Relaxed structures from a DFT study of the reaction O-Si(OEt)3* + H → O-Si(OEt)2(OCHMe)* + H2 (hydrogen abstraction by a radical; following O-H* + Si(OEt)4 → O-Si(OEt)3* + EtOH; the grafted Si is bonded to one O of the surface) on α-cristobalite SiO2(101) with 4.9 single silanols per nm²

They can include metastable forms, forms that only their symmetry keeps from distorting, and reference structures, such as a clean host or a free molecule. Many lattices were held, and may come from another functional. Learned potentials proposed many of the starting structures, and made any amorphous part.

A slab (6 C, 29 H, 67 O and 33 Si atoms, net moment 1 μB), relaxed in r2SCAN+rVV10 with the first 40 atoms held:
135
Lattice="12.8567 0 0 -2.0524 12.6918 0 0 0 25" pbc="T T F"
H 7.08 2.814 6
H 3.353 5.987 6
H -0.375 9.16 6
H 8.755 12.333 6
H 1.73 0.184 6.474
H 10.859 3.357 6.474
H 7.132 6.53 6.474
H 3.405 9.703 6.474
O 5.86 1.102 7.332
O 2.133 4.275 7.332
O 11.262 7.448 7.332
O 7.535 10.621 7.332
Si 6.589 2.542 7.355
Si 2.862 5.715 7.355
Si -0.866 8.888 7.355
Si 8.264 12.061 7.355
Si 2.254 0.294 7.843
O 9.266 0.518 7.774
Si 11.383 3.467 7.843
O 5.539 3.691 7.774
Si 7.656 6.64 7.843
O 1.812 6.864 7.774
Si 3.929 9.813 7.843
O 10.942 10.037 7.774
O 0 2.816 7.898
O 9.129 5.989 7.898
O 5.402 9.162 7.898
O 1.675 12.335 7.898
Si 5.232 0.017 8.345
O 2.383 1.84 8.29
Si 1.505 3.19 8.345
O 11.512 5.013 8.29
Si 10.634 6.363 8.345
O 7.785 8.186 8.29
Si 6.907 9.536 8.345
O 4.058 11.358 8.29
O 7.806 2.577 8.414
O 4.078 5.75 8.414
O 0.351 8.923 8.414
O 9.48 12.096 8.414
Si 9.109 1.72 8.854
O 10.409 2.678 8.866
Si 5.378 4.892 8.856
O 6.681 5.848 8.866
Si 1.651 8.065 8.851
O 2.953 9.022 8.867
Si 10.777 11.238 8.853
O -0.773 12.189 8.867
O 5.222 0.637 9.843
O 1.516 3.848 9.811
O 10.664 7.008 9.822
O 6.941 10.174 9.823
O 1.463 7.478 10.346
O 10.549 10.664 10.345
O 8.94 1.151 10.357
O 5.193 4.326 10.359
O 0.125 2.141 11.245
O 9.205 5.327 11.214
O 5.451 8.516 11.216
Si 4.592 0.414 11.316
Si 0.862 3.584 11.255
Si 9.983 6.748 11.255
Si 6.254 9.925 11.254
O 1.73 11.698 11.307
O -0.196 4.763 11.588
O 8.95 7.943 11.586
O 5.247 11.14 11.581
O 3.598 1.631 11.694
Si 9.42 1.362 11.893
Si 5.671 4.542 11.894
Si 1.925 7.68 11.884
Si 11.045 10.843 11.877
O -0.347 10.188 12.048
O 7.142 3.929 12.144
O 3.401 7.084 12.148
O 10.895 0.764 12.15
O 9.523 2.929 12.278
O 2.041 3.669 12.348
O 5.795 6.113 12.262
O 2.031 9.244 12.273
O -1.66 12.401 12.272
O 5.779 0.406 12.417
Si 12.453 1.11 12.391
Si 8.69 4.305 12.371
O 11.134 6.767 12.394
Si 4.947 7.48 12.363
O 7.402 9.923 12.395
Si 1.176 10.611 12.371
Si -0.405 5.889 12.735
Si 8.725 9.059 12.739
O 8.364 0.578 12.829
Si 3.333 2.8 12.797
O 0.872 6.879 12.818
O 9.994 10.056 12.826
Si 5.06 12.245 12.756
O 4.627 3.777 12.861
O -0.158 1.796 13.848
O 8.921 5.02 13.822
O 5.171 8.188 13.821
O 1.358 11.225 13.84
H 0.752 1.755 14.189
O 2.889 2.22 14.232
H 9.829 4.973 14.159
O -0.747 5.175 14.16
H 6.082 8.168 14.15
O 8.391 8.324 14.156
H 4.97 10.54 14.191
O 4.882 11.502 14.188
H -0.361 4.305 14.323
H 8.706 7.417 14.262
H 3.442 1.593 14.756
H 6.268 1.723 14.801
H 3.015 9.459 14.841
H 0.894 8.21 15.233
Si 1.307 11.629 15.401
H -0.966 9.998 15.512
O 4.125 0.358 15.617
H 2.296 7.198 15.592
C -1.255 11.047 15.569
H 9.99 12.438 15.582
H 9.516 10.725 15.676
O -0.241 11.95 15.81
C 6.006 1.834 15.856
C 1.746 8.089 15.909
C 2.646 9.3 15.859
H 5.357 2.708 15.958
C 10.254 11.46 16.001
O 1.945 10.467 16.315
H 3.931 12.412 16.282
C 5.331 0.59 16.38
H 6.924 2.022 16.419
H 3.512 9.176 16.516
H 1.368 7.929 16.921
H 10.182 11.548 17.097
H 5.046 0.705 17.43

A slab (6 C, 29 H, 67 O and 33 Si atoms, net moment 1 μB), relaxed in r2SCAN+rVV10 with the first 40 atoms held:
135
Lattice="12.8567 0 0 -2.0524 12.6918 0 0 0 25" pbc="T T F"
H 7.08 2.814 6
H 3.353 5.987 6
H -0.375 9.16 6
H 8.755 12.333 6
H 1.73 0.184 6.474
H 10.859 3.357 6.474
H 7.132 6.53 6.474
H 3.405 9.703 6.474
O 5.86 1.102 7.332
O 2.133 4.275 7.332
O 11.262 7.448 7.332
O 7.535 10.621 7.332
Si 6.589 2.542 7.355
Si 2.862 5.715 7.355
Si -0.866 8.888 7.355
Si 8.264 12.061 7.355
Si 2.254 0.294 7.843
O 9.266 0.518 7.774
Si 11.383 3.467 7.843
O 5.539 3.691 7.774
Si 7.656 6.64 7.843
O 1.812 6.864 7.774
Si 3.929 9.813 7.843
O 10.942 10.037 7.774
O 0 2.816 7.898
O 9.129 5.989 7.898
O 5.402 9.162 7.898
O 1.675 12.335 7.898
Si 5.232 0.017 8.345
O 2.383 1.84 8.29
Si 1.505 3.19 8.345
O 11.512 5.013 8.29
Si 10.634 6.363 8.345
O 7.785 8.186 8.29
Si 6.907 9.536 8.345
O 4.058 11.358 8.29
O 7.806 2.577 8.414
O 4.078 5.75 8.414
O 0.351 8.923 8.414
O 9.48 12.096 8.414
Si 10.775 11.238 8.846
Si 9.111 1.721 8.852
O 10.409 2.68 8.865
Si 5.378 4.89 8.853
O 6.68 5.848 8.866
Si 1.651 8.065 8.852
O 2.953 9.022 8.868
O -0.773 12.187 8.869
O 5.233 0.626 9.847
O 1.52 3.854 9.809
O 10.68 7.017 9.817
O 6.916 10.177 9.828
O 5.197 4.293 10.344
O 10.525 10.657 10.332
O 8.957 1.153 10.355
O 1.457 7.487 10.351
O 0.162 2.133 11.248
O 9.214 5.339 11.195
Si 10 6.754 11.248
Si 4.613 0.403 11.324
Si 0.884 3.584 11.259
O 5.461 8.531 11.256
Si 6.264 9.94 11.284
O 1.749 11.686 11.327
O -0.177 4.753 11.609
O 8.972 7.951 11.581
O 3.612 1.619 11.689
O 5.272 11.155 11.656
Si 11.051 10.828 11.848
Si 9.453 1.383 11.882
Si 5.693 4.521 11.871
Si 1.937 7.671 11.886
O -0.343 10.161 11.986
O 10.923 0.768 12.14
O 7.167 3.911 12.116
O 3.411 7.062 12.121
O 5.815 6.096 12.201
O 9.573 2.952 12.251
O 2.07 3.67 12.345
Si 8.709 4.31 12.348
O 2.04 9.233 12.298
O -1.639 12.382 12.259
O 5.787 0.395 12.435
Si 12.482 1.099 12.385
O 11.15 6.765 12.387
Si 4.957 7.453 12.361
O 7.439 9.926 12.396
Si 1.167 10.589 12.36
Si -0.393 5.89 12.745
Si 8.752 9.056 12.744
O 8.39 0.634 12.83
Si 3.359 2.793 12.786
O 0.888 6.876 12.831
O 10.025 10.055 12.835
Si 5.098 12.289 12.81
O 4.659 3.761 12.854
O 8.925 5.03 13.801
O 1.24 11.195 13.847
O -0.119 1.757 13.851
O 5.146 8.07 13.852
H 9.83 4.983 14.147
H 6.056 8.246 14.13
H 0.805 1.776 14.156
O 2.915 2.205 14.222
O -0.755 5.192 14.173
H 8.679 7.373 14.214
O 8.447 8.31 14.16
O 5.057 11.675 14.3
H -0.342 4.343 14.37
H 4.435 10.969 14.553
H 3.484 1.555 14.701
H 2.997 9.2 14.847
H -1.737 11.525 14.829
H 6.429 1.743 14.993
H -0.515 9.341 14.984
Si 1.334 11.615 15.398
O 4.252 0.304 15.465
H 10.719 9.208 15.66
C -1.162 9.682 15.799
C 3.167 9.732 15.782
C -1.331 11.186 15.787
H 5.271 2.742 15.894
C 5.967 1.903 15.97
O -0.11 11.902 16.037
O 2.106 10.461 16.262
C 5.265 0.652 16.436
H 4.937 8.713 16.361
H 3.915 12.51 16.516
H 10.833 11.502 16.57
H 6.753 2.172 16.68
H -0.736 9.342 16.746
C 4.076 9.2 16.818
H 4.779 0.802 17.406
H 3.564 8.457 17.449
H 4.422 9.997 17.484

A slab (6 C, 29 H, 67 O and 33 Si atoms, net moment 1 μB), relaxed in r2SCAN+rVV10 with the first 40 atoms held:
135
Lattice="12.8567 0 0 -2.0524 12.6918 0 0 0 25" pbc="T T F"
H 7.08 2.814 6
H 3.353 5.987 6
H -0.375 9.16 6
H 8.755 12.333 6
H 1.73 0.184 6.474
H 10.859 3.357 6.474
H 7.132 6.53 6.474
H 3.405 9.703 6.474
O 5.86 1.102 7.332
O 2.133 4.275 7.332
O 11.262 7.448 7.332
O 7.535 10.621 7.332
Si 6.589 2.542 7.355
Si 2.862 5.715 7.355
Si -0.866 8.888 7.355
Si 8.264 12.061 7.355
Si 2.254 0.294 7.843
O 9.266 0.518 7.774
Si 11.383 3.467 7.843
O 5.539 3.691 7.774
Si 7.656 6.64 7.843
O 1.812 6.864 7.774
Si 3.929 9.813 7.843
O 10.942 10.037 7.774
O 0 2.816 7.898
O 9.129 5.989 7.898
O 5.402 9.162 7.898
O 1.675 12.335 7.898
Si 5.232 0.017 8.345
O 2.383 1.84 8.29
Si 1.505 3.19 8.345
O 11.512 5.013 8.29
Si 10.634 6.363 8.345
O 7.785 8.186 8.29
Si 6.907 9.536 8.345
O 4.058 11.358 8.29
O 7.806 2.577 8.414
O 4.078 5.75 8.414
O 0.351 8.923 8.414
O 9.48 12.096 8.414
Si 10.773 11.238 8.847
Si 9.111 1.722 8.851
O 10.409 2.68 8.864
Si 5.378 4.89 8.854
O 6.68 5.847 8.866
Si 1.651 8.065 8.854
O 2.954 9.021 8.868
O -0.773 12.185 8.87
O 5.253 0.63 9.845
O 1.528 3.843 9.815
O 10.683 7.011 9.819
O 6.916 10.169 9.831
O 5.188 4.293 10.345
O 10.498 10.663 10.331
O 8.957 1.155 10.354
O 1.458 7.497 10.357
O 0.153 2.114 11.235
O 9.213 5.327 11.189
Si 10.001 6.74 11.247
Si 4.616 0.373 11.307
Si 0.886 3.56 11.261
O 5.472 8.513 11.265
Si 6.268 9.927 11.288
O 1.757 11.653 11.253
O -0.168 4.734 11.613
O 8.973 7.936 11.581
O 3.604 1.579 11.674
O 5.276 11.141 11.658
Si 11.037 10.821 11.845
Si 9.442 1.378 11.885
Si 5.679 4.505 11.875
Si 1.929 7.674 11.897
O -0.353 10.151 11.93
O 10.912 0.763 12.149
O 7.159 3.902 12.109
O 3.404 7.071 12.137
O 5.792 6.075 12.227
O 9.564 2.947 12.262
Si 8.7 4.305 12.345
O 2.017 9.233 12.329
Si 1.148 10.594 12.311
O -1.651 12.37 12.268
O 5.763 0.347 12.446
Si 12.473 1.089 12.382
O 2.065 3.62 12.36
O 11.151 6.743 12.387
Si 4.954 7.447 12.376
O 7.446 9.914 12.398
Si -0.391 5.87 12.747
Si 8.755 9.04 12.746
O 8.372 0.63 12.822
Si 3.36 2.743 12.782
O 4.653 3.72 12.848
O 0.883 6.865 12.835
O 10.03 10.035 12.84
Si 5.094 12.267 12.82
O -0.116 1.767 13.84
O 8.905 5.036 13.794
O 1.167 11.293 13.764
O 5.142 8.066 13.866
H 0.815 1.793 14.122
H 9.806 4.988 14.149
H 6.045 8.266 14.146
O 2.93 2.13 14.216
O -0.742 5.165 14.174
H 8.642 7.336 14.188
O 8.457 8.286 14.159
H -0.382 4.283 14.328
O 5.071 11.658 14.306
H 4.375 11.058 14.629
H 3.468 1.437 14.661
H -0.396 8.759 14.668
H 6.395 1.681 15.088
H 2.979 8.381 15.066
Si 1.673 11.34 15.291
H 10.834 8.835 15.355
O 4.232 0.177 15.529
H -1.481 11.266 15.52
C -0.974 9.059 15.56
O 2.958 10.384 15.563
H 5.141 2.673 15.864
C -0.809 10.491 15.875
C 5.867 1.872 16.025
C 2.903 8.995 15.967
O 0.446 10.921 16.267
H -0.629 8.427 16.387
H 1.938 8.809 16.448
H 4.999 8.958 16.43
C 5.194 0.616 16.52
H 3.871 12.508 16.674
H 6.596 2.213 16.764
C 4.047 8.719 16.907
H 4.057 7.66 17.178
H 4.656 0.792 17.457
H 3.952 9.311 17.821

A slab (6 C, 29 H, 67 O and 33 Si atoms, net moment 1 μB), relaxed in r2SCAN+rVV10 with the first 40 atoms held:
135
Lattice="12.8567 0 0 -2.0524 12.6918 0 0 0 25" pbc="T T F"
H 7.08 2.814 6
H 3.353 5.987 6
H -0.375 9.16 6
H 8.755 12.333 6
H 1.73 0.184 6.474
H 10.859 3.357 6.474
H 7.132 6.53 6.474
H 3.405 9.703 6.474
O 5.86 1.102 7.332
O 2.133 4.275 7.332
O 11.262 7.448 7.332
O 7.535 10.621 7.332
Si 6.589 2.542 7.355
Si 2.862 5.715 7.355
Si -0.866 8.888 7.355
Si 8.264 12.061 7.355
Si 2.254 0.294 7.843
O 9.266 0.518 7.774
Si 11.383 3.467 7.843
O 5.539 3.691 7.774
Si 7.656 6.64 7.843
O 1.812 6.864 7.774
Si 3.929 9.813 7.843
O 10.942 10.037 7.774
O 0 2.816 7.898
O 9.129 5.989 7.898
O 5.402 9.162 7.898
O 1.675 12.335 7.898
Si 5.232 0.017 8.345
O 2.383 1.84 8.29
Si 1.505 3.19 8.345
O 11.512 5.013 8.29
Si 10.634 6.363 8.345
O 7.785 8.186 8.29
Si 6.907 9.536 8.345
O 4.058 11.358 8.29
O 7.806 2.577 8.414
O 4.078 5.75 8.414
O 0.351 8.923 8.414
O 9.48 12.096 8.414
Si 10.773 11.238 8.846
Si 9.111 1.722 8.851
O 10.409 2.68 8.864
Si 5.378 4.89 8.853
O 6.68 5.847 8.866
Si 1.651 8.065 8.855
O 2.954 9.021 8.868
O -0.772 12.184 8.87
O 5.253 0.626 9.847
O 1.529 3.846 9.813
O 10.684 7.013 9.818
O 6.918 10.169 9.83
O 5.19 4.292 10.344
O 10.495 10.666 10.33
O 8.957 1.156 10.354
O 1.462 7.5 10.36
O 0.161 2.115 11.233
O 9.216 5.332 11.19
Si 10.005 6.744 11.249
Si 4.622 0.377 11.314
Si 0.889 3.563 11.26
O 5.472 8.523 11.27
Si 6.272 9.935 11.289
O 1.761 11.659 11.274
O -0.167 4.735 11.614
O 8.979 7.94 11.585
O 3.612 1.587 11.675
O 5.285 11.153 11.655
Si 11.039 10.824 11.841
Si 9.447 1.382 11.883
Si 5.685 4.51 11.872
Si 1.933 7.677 11.9
O -0.352 10.153 11.922
O 10.917 0.766 12.143
O 7.164 3.906 12.108
O 3.409 7.077 12.14
O 5.797 6.081 12.217
O 9.571 2.951 12.258
Si 8.704 4.308 12.344
O 2.017 9.235 12.336
Si 1.145 10.594 12.322
O -1.646 12.372 12.269
Si 12.477 1.092 12.38
O 2.07 3.628 12.357
O 11.156 6.746 12.387
Si 4.96 7.452 12.379
O 7.451 9.921 12.398
O 5.77 0.354 12.453
Si -0.388 5.871 12.748
Si 8.759 9.045 12.749
O 8.379 0.638 12.825
Si 3.365 2.752 12.78
O 4.657 3.729 12.849
O 0.888 6.864 12.836
O 10.036 10.04 12.843
Si 5.103 12.273 12.824
O -0.114 1.774 13.836
O 8.91 5.036 13.795
O 1.138 11.278 13.783
O 5.153 8.061 13.871
H 0.815 1.799 14.123
H 6.057 8.26 14.15
O 2.934 2.138 14.214
H 9.809 4.984 14.152
O -0.74 5.166 14.175
H 8.655 7.349 14.2
O 8.459 8.296 14.164
H -0.379 4.284 14.331
O 5.09 11.654 14.304
H 3.477 1.448 14.649
H 4.39 11.064 14.637
H -0.355 8.874 14.707
H 3.043 8.351 15.117
H -1.187 11.203 15.124
H 6.415 1.866 15.152
Si 1.679 11.315 15.301
H 10.863 8.855 15.367
O 4.275 0.161 15.498
O 2.978 10.369 15.534
C -0.955 9.108 15.593
H 5.084 2.677 15.986
C 2.947 8.996 15.993
C -0.851 10.572 15.955
C 5.843 1.895 16.095
O 0.496 10.928 16.319
C 5.239 0.586 16.404
H -0.615 8.479 16.419
H 1.982 8.81 16.474
H 5.04 9.018 16.471
H -1.47 10.804 16.824
H 6.531 2.189 16.889
H 3.746 12.48 16.882
C 4.089 8.78 16.952
H 4.117 7.734 17.268
H 3.976 9.408 17.838
